Relaxed crystal structures

Na4Al3Ge3O12Cl (P-43n), relaxed in r2SCAN:
{"group": "P-43n", "cell": {"a": 9.03}, "sites": [["Na", "8e", 0.1729, 0.1729, 0.1729], ["Al", "6c", 0.25, 0.5, 0], ["Ge", "6d", 0.25, 0, 0.5], ["O", "24i", 0.0746, 0.3571, 0.6434], ["Cl", "2a", 0, 0, 0]]}

Na3Li4Zn3Cl13 (P63), relaxed in r2SCAN:
{"group": "P6_3", "cell": {"a": 13.983, "c": 6.427}, "sites": [["Na", "6c", 0.8591, 0.4036, 0.745], ["Li", "6c", 0.1904, 0.0582, 0.6674], ["Li", "2b", "1/3", "2/3", 0.6954], ["Zn", "6c", 0.2608, 0.3646, 0.6658], ["Cl", "2b", "1/3", "2/3", 1.0458], ["Cl", "6c", 0.1816, 0.056, 0.0479], ["Cl", "6c", 0.5851, 0.6056, 0.0072], ["Cl", "6c", 0.4893, 0.2697, 0.0328], ["Cl", "6c", 0.258, 0.3541, 1.013]]}

Na4Al3Si3O12Cl (P63), relaxed in r2SCAN:
{"group": "P6_3", "cell": {"a": 12.794, "c": 5.391}, "sites": [["Na", "2b", "2/3", "1/3", 0.17], ["Na", "6c", 0.2006, 0.4063, 0.2121], ["Al", "6c", 0.0737, 0.4122, 0.7102], ["Si", "6c", 0.3321, 0.4127, 0.7091], ["O", "6c", 0.2062, 0.4095, 0.6493], ["O", "6c", 0.1141, 0.5625, 0.6882], ["O", "6c", 0.0213, 0.3517, 0.0048], ["O", "6c", 0.3253, 0.3584, -0.0151], ["Cl", "2b", "2/3", "1/3", 0.6733]]}

NaAlSiO4 (P63), no spin, relaxed in r2SCAN:
{"group": "P6_3", "cell": {"a": 12.806, "c": 5.319}, "sites": [["Na", "6c", 0.1668, 0.3346, 0.28], ["Al", "6c", 0.0758, 0.4132, 0.7507], ["Si", "6c", 0.33, 0.4082, 0.7498], ["O", "6c", 0.2076, 0.4105, 0.6883], ["O", "6c", 0.094, 0.5545, 0.7419], ["O", "6c", 0.0181, 0.3373, 0.0367], ["O", "6c", 0.3155, 0.3417, 0.0204]]}

Na3Li4Zn3Cl13 (P63), relaxed in PBEsol:
{"group": "P6_3", "cell": {"a": 13.942, "c": 6.409}, "sites": [["Na", "6c", 0.8606, 0.4053, 0.745], ["Li", "6c", 0.191, 0.059, 0.6685], ["Li", "2b", "1/3", "2/3", 0.6995], ["Zn", "6c", 0.2601, 0.3631, 0.665], ["Cl", "2b", "1/3", "2/3", 0.0502], ["Cl", "6c", 0.1812, 0.0565, 0.049], ["Cl", "6c", 0.5873, 0.6094, 0.0034], ["Cl", "6c", 0.4899, 0.2685, 0.0348], ["Cl", "6c", 0.2589, 0.3533, 0.0115]]}

Na3Li4Mg3Cl13 (P63), relaxed in r2SCAN:
{"group": "P6_3", "cell": {"a": 14.134, "c": 6.474}, "sites": [["Na", "6c", 0.8573, 0.4027, 0.745], ["Li", "6c", 0.1883, 0.0574, 0.6758], ["Li", "2b", "1/3", "2/3", 0.691], ["Mg", "6c", 0.2583, 0.365, 0.6717], ["Cl", "2b", "1/3", "2/3", 0.0403], ["Cl", "6c", 0.179, 0.055, 0.0542], ["Cl", "6c", 0.582, 0.6001, 0.0125], ["Cl", "6c", 0.4929, 0.2737, 0.0292], ["Cl", "6c", 0.2536, 0.3508, 0.0292]]}

Na7Zn3Cl13 (P63), relaxed in r2SCAN:
{"group": "P6_3", "cell": {"a": 14.274, "c": 6.853}, "sites": [["Na", "6c", 0.8653, 0.4197, 0.755], ["Na", "6c", 0.2263, 0.0701, 0.7182], ["Na", "2b", "1/3", "2/3", 0.7244], ["Zn", "6c", 0.2672, 0.3671, 0.669], ["Cl", "2b", "1/3", "2/3", 0.0991], ["Cl", "6c", 0.1889, 0.0592, 0.1114], ["Cl", "6c", 0.5912, 0.6153, -0.0061], ["Cl", "6c", 0.4796, 0.2582, 0.018], ["Cl", "6c", 0.2937, 0.3854, -0.0098]]}

Na3Li4Be3Cl13 (P63), relaxed in PBEsol:
{"group": "P6_3", "cell": {"a": 13.511, "c": 6.271}, "sites": [["Na", "6c", 0.8671, 0.4118, 0.755], ["Li", "6c", 0.2048, 0.0682, 0.6734], ["Li", "2b", "1/3", "2/3", 0.7105], ["Be", "6c", 0.2593, 0.3603, 0.6615], ["Cl", "2b", "1/3", "2/3", 0.067], ["Cl", "6c", 0.1919, 0.0642, 0.0652], ["Cl", "6c", 0.6022, 0.6216, 0.0169], ["Cl", "6c", 0.4787, 0.2555, 0.0507], ["Cl", "6c", 0.2692, 0.3599, 0.9786]]}
